Relaxed crystal structures

KFe2As2 (I4/mmm), relaxed in PBE:
{"group": "I4/mmm", "cell": {"a": 3.846, "c": 14.081}, "sites": [["K", "2a", 0, 0, 0], ["Fe", "4d", 0, 0.5, 0.25], ["As", "4e", 0, 0, 0.35]]}

NaFe4As4 (P4mm), relaxed in r2SCAN:
{"group": "P4mm", "cell": {"a": 3.905, "c": 12.635}, "sites": [["Fe", "2c", 0.5, 0, 0], ["Fe", "2c", 0.5, 0, 0.5574], ["As", "1a", 0, 0, 0.112], ["As", "1b", 0.5, 0.5, 0.4481], ["As", "1a", 0, 0, 0.6671], ["As", "1b", 0.5, 0.5, 0.8899], ["Na", "1b", 0.5, 0.5, 0.2191]]}

FeGeAs2 (I-42d), relaxed in r2SCAN:
{"group": "I-42d", "cell": {"a": 5.699, "c": 10.918}, "sites": [["Fe", "4a", 0, 0, 0], ["Ge", "4b", 0, 0, 0.5], ["As", "8d", 0.2441, 0.25, 0.125]]}

Fe2Ge3As3 (C2), relaxed in r2SCAN:
{"group": "C2", "cell": {"a": 11.219, "b": 6.067, "c": 5.255, "beta": 110.1}, "sites": [["Fe", "4c", 0.9012, 0, 0.0852], ["Ge", "4c", 0.3641, 0.0348, 0.613], ["Ge", "2a", 0, 0.3196, 0], ["As", "2b", 0, 0.7978, 0.5], ["As", "4c", 0.7709, 0.2761, 0.2276]]}

Ba3Fe8As8 (P4/mmm), relaxed in r2SCAN:
{"group": "P4/mmm", "cell": {"a": 5.569, "c": 13.714}, "sites": [["Ba", "2f", 0, 0.5, 0], ["Ba", "1b", 0, 0, 0.5], ["Fe", "8r", 0.2557, 0.2557, 0.2479], ["As", "2g", 0, 0, 0.1456], ["As", "2h", 0.5, 0.5, 0.1399], ["As", "4i", 0, 0.5, 0.3512]]}

LiFe4As4 (P4mm), relaxed in r2SCAN:
{"group": "P4mm", "cell": {"a": 3.867, "c": 11.937}, "sites": [["Fe", "2c", 0.5, 0, 0], ["Fe", "2c", 0.5, 0, 0.5241], ["As", "1a", 0, 0, 0.1206], ["As", "1b", 0.5, 0.5, 0.4066], ["As", "1a", 0, 0, 0.6421], ["As", "1b", 0.5, 0.5, 0.8819], ["Li", "1b", 0.5, 0.5, 0.1895]]}
